Relaxed structures: C2/m Ta2Te3(20-1) on Fm-3m Cu(110)

3 cells of Ta2Te3(20-1) on 12 of Cu(110), with [010] along [1-10]; the film is strained by +4.3% and −4.4% in the plane and +0.6% along its normal. The learned potential PET-MAD placed the film on the substrate, for up to three pairs of terminations. DFT then relaxed up to 6 Å on each side of the interface, with the rest of the substrate held and the rest of the film rigid, and the same atoms of each slab alone.

The interface (120 Cu, 24 Ta and 36 Te atoms), relaxed in r2SCAN+rVV10:
180
Lattice="-10.0957 0 0 -5.0479 -10.7081 0 0 0 38.4" pbc="T T F"
Cu -13.878 -8.925 6.531
Cu -11.354 -8.925 6.531
Cu -8.83 -8.925 6.531
Cu -6.306 -8.925 6.531
Cu -11.354 -5.356 6.531
Cu -8.83 -5.356 6.531
Cu -6.306 -5.356 6.531
Cu -3.782 -5.356 6.531
Cu -8.83 -1.787 6.531
Cu -6.306 -1.787 6.531
Cu -3.782 -1.787 6.531
Cu -1.258 -1.787 6.531
Cu -12.616 -7.141 7.666
Cu -10.092 -7.141 7.666
Cu -7.568 -7.141 7.666
Cu -5.044 -7.141 7.666
Cu -10.092 -3.571 7.666
Cu -7.568 -3.571 7.666
Cu -5.044 -3.571 7.666
Cu -2.52 -3.571 7.666
Cu -10.092 -0.002 7.666
Cu -7.568 -0.002 7.666
Cu -5.044 -0.002 7.666
Cu -2.52 -0.002 7.666
Cu -13.877 -8.923 8.964
Cu -11.353 -8.923 8.964
Cu -8.829 -8.923 8.964
Cu -6.305 -8.923 8.964
Cu -11.353 -5.354 8.964
Cu -8.829 -5.354 8.964
Cu -6.305 -5.354 8.964
Cu -3.781 -5.354 8.964
Cu -8.829 -1.784 8.964
Cu -6.305 -1.784 8.964
Cu -3.781 -1.784 8.964
Cu -1.257 -1.784 8.964
Cu -12.618 -7.139 10.199
Cu -10.094 -7.139 10.199
Cu -7.57 -7.139 10.199
Cu -5.046 -7.139 10.199
Cu -10.094 -3.57 10.199
Cu -7.57 -3.57 10.199
Cu -5.046 -3.57 10.199
Cu -2.523 -3.57 10.199
Cu -10.094 0 10.199
Cu -7.57 0 10.199
Cu -5.046 0 10.199
Cu -2.523 0 10.199
Cu -13.882 -8.924 11.437
Cu -11.358 -8.924 11.437
Cu -8.834 -8.924 11.437
Cu -6.31 -8.924 11.437
Cu -11.358 -5.354 11.437
Cu -8.834 -5.354 11.437
Cu -6.31 -5.354 11.437
Cu -3.786 -5.354 11.437
Cu -8.834 -1.785 11.437
Cu -6.31 -1.785 11.437
Cu -3.786 -1.785 11.437
Cu -1.262 -1.785 11.437
Cu -12.62 -7.137 12.697
Cu -10.097 -7.137 12.684
Cu -7.573 -7.135 12.688
Cu -5.049 -7.135 12.712
Cu -10.098 -3.552 12.701
Cu -7.57 -3.556 12.706
Cu -5.047 -3.56 12.717
Cu -2.527 -3.556 12.711
Cu -7.577 -0.005 12.711
Cu -5.05 -0.014 12.7
Cu -2.522 -0.012 12.706
Cu -0.001 -0.004 12.717
Cu -11.361 -8.951 13.938
Cu -8.836 -8.957 13.929
Cu -11.359 -5.319 13.936
Cu -8.836 -5.313 13.931
Cu -13.888 -8.932 13.962
Cu -6.313 -8.939 13.951
Cu -6.31 -5.329 13.954
Cu -3.787 -5.337 13.959
Cu -8.834 -1.779 13.962
Cu -6.315 -1.779 13.963
Cu -3.788 -1.779 13.966
Cu -1.262 -1.779 13.965
Cu -10.097 -7.132 15.112
Cu -7.584 -7.133 15.131
Cu -12.615 -7.132 15.164
Cu -5.056 -7.132 15.22
Cu -10.098 -3.519 15.235
Cu -7.572 -3.524 15.24
Cu -5.049 -3.535 15.245
Cu -2.529 -3.532 15.243
Cu -7.581 -0.025 15.25
Cu -5.053 -0.036 15.237
Cu -2.52 -0.029 15.245
Cu -10.097 -0.022 15.252
Cu -11.368 -8.961 16.436
Cu -8.837 -8.958 16.419
Cu -11.362 -5.297 16.435
Cu -8.835 -5.298 16.423
Cu -13.891 -8.963 16.486
Cu -6.306 -8.964 16.467
Cu -6.309 -5.294 16.466
Cu -3.792 -5.297 16.479
Cu -8.836 -1.757 16.541
Cu -6.311 -1.788 16.541
Cu -3.789 -1.8 16.539
Cu -1.269 -1.77 16.541
Cu -10.1 -7.13 17.437
Cu -12.614 -7.121 17.528
Cu -7.581 -7.129 17.468
Cu -5.064 -7.118 17.643
Cu -10.082 -10.701 17.72
Cu -7.625 -10.7 17.741
Cu -10.086 -3.557 17.725
Cu -7.603 -3.555 17.742
Cu -12.574 -10.706 17.754
Cu -5.069 -10.707 17.758
Cu -5.059 -3.558 17.76
Cu -2.498 -3.563 17.752
Te -3.54 -7.258 19.806
Te -10.27 -7.217 19.84
Te -6.911 -7.238 19.814
Te -11.974 -10.632 20.331
Te -8.594 -10.635 20.305
Te -8.593 -3.523 20.319
Te -1.876 -3.529 20.35
Te -5.23 -10.637 20.351
Te -5.226 -3.53 20.374
Ta -11.967 -6.134 21.67
Ta -8.589 -6.129 21.676
Ta -5.229 -6.14 21.663
Ta -10.276 -8.957 21.941
Ta -6.916 -8.958 21.947
Ta -13.649 -8.959 21.959
Ta -8.594 -1.339 22.188
Ta -5.226 -1.338 22.18
Ta -1.872 -1.339 22.184
Ta -10.28 -3.936 22.548
Ta -6.914 -3.936 22.557
Ta -3.55 -3.939 22.567
Te -11.958 -10.339 23.799
Te -8.598 -10.339 23.795
Te -5.234 -10.343 23.806
Te -6.908 -6.751 23.765
Te -10.28 -6.749 23.763
Te -3.551 -6.745 23.767
Te -8.598 -2.933 24.531
Te -5.232 -2.933 24.531
Te -1.867 -2.933 24.531
Te -11.962 -7.69 26.97
Te -8.596 -7.69 26.97
Te -5.231 -7.69 26.97
Te -8.596 -0.392 27.708
Te -5.231 -0.392 27.708
Te -1.866 -0.392 27.708
Te -10.278 -3.967 27.826
Te -6.912 -3.967 27.826
Te -3.547 -3.967 27.826
Ta -10.282 -6.661 28.915
Ta -6.916 -6.661 28.915
Ta -3.551 -6.661 28.915
Ta -11.965 -9.345 29.255
Ta -8.6 -9.345 29.255
Ta -5.235 -9.345 29.255
Ta -10.277 -1.716 29.612
Ta -6.912 -1.716 29.612
Ta -3.547 -1.716 29.612
Ta -11.961 -4.384 29.982
Ta -8.596 -4.384 29.982
Ta -5.231 -4.384 29.982
Te -11.961 -7.103 31.074
Te -8.596 -7.103 31.074
Te -5.231 -7.103 31.074
Te -13.645 -10.669 31.166
Te -10.28 -10.669 31.166
Te -6.915 -10.669 31.166
Te -10.278 -3.339 31.936
Te -6.913 -3.339 31.936
Te -3.548 -3.339 31.936

The strained slab of C2/m Ta2Te3(20-1) alone (24 Ta and 36 Te atoms), relaxed in r2SCAN+rVV10:
60
Lattice="-10.0957 0 0 -5.0479 -10.7081 0 0 0 25.6" pbc="T T F"
Te -10.278 -7.242 6.691
Te -6.913 -7.242 6.691
Te -3.548 -7.242 6.691
Te -11.964 -10.593 7.427
Te -8.599 -10.593 7.427
Te -5.234 -10.593 7.427
Te -8.6 -3.427 7.47
Te -5.235 -3.427 7.47
Te -1.869 -3.427 7.47
Ta -11.959 -6.185 8.642
Ta -8.594 -6.185 8.642
Ta -5.228 -6.185 8.642
Ta -13.647 -8.839 9.002
Ta -10.282 -8.839 9.002
Ta -6.916 -8.839 9.002
Ta -8.597 -1.277 9.311
Ta -5.232 -1.277 9.311
Ta -1.867 -1.277 9.311
Ta -10.284 -3.936 9.608
Ta -6.919 -3.936 9.608
Ta -3.553 -3.936 9.608
Te -10.28 -6.655 10.786
Te -6.914 -6.655 10.786
Te -3.549 -6.655 10.786
Te -11.963 -10.235 10.883
Te -8.598 -10.235 10.883
Te -5.232 -10.235 10.883
Te -8.599 -2.916 11.582
Te -5.234 -2.916 11.582
Te -1.869 -2.916 11.582
Te -11.963 -7.673 14.021
Te -8.598 -7.673 14.021
Te -5.233 -7.673 14.021
Te -8.598 -0.375 14.759
Te -5.233 -0.375 14.759
Te -1.867 -0.375 14.759
Te -10.279 -3.95 14.877
Te -6.914 -3.95 14.877
Te -3.549 -3.95 14.877
Ta -10.283 -6.644 15.966
Ta -6.918 -6.644 15.966
Ta -3.553 -6.644 15.966
Ta -11.967 -9.328 16.306
Ta -8.601 -9.328 16.306
Ta -5.236 -9.328 16.306
Ta -10.279 -1.7 16.663
Ta -6.913 -1.7 16.663
Ta -3.548 -1.7 16.663
Ta -11.963 -4.367 17.033
Ta -8.598 -4.367 17.033
Ta -5.232 -4.367 17.033
Te -11.963 -7.086 18.125
Te -8.598 -7.086 18.125
Te -5.232 -7.086 18.125
Te -13.646 -10.652 18.217
Te -10.281 -10.652 18.217
Te -6.916 -10.652 18.217
Te -10.28 -3.322 18.987
Te -6.915 -3.322 18.987
Te -3.55 -3.322 18.987
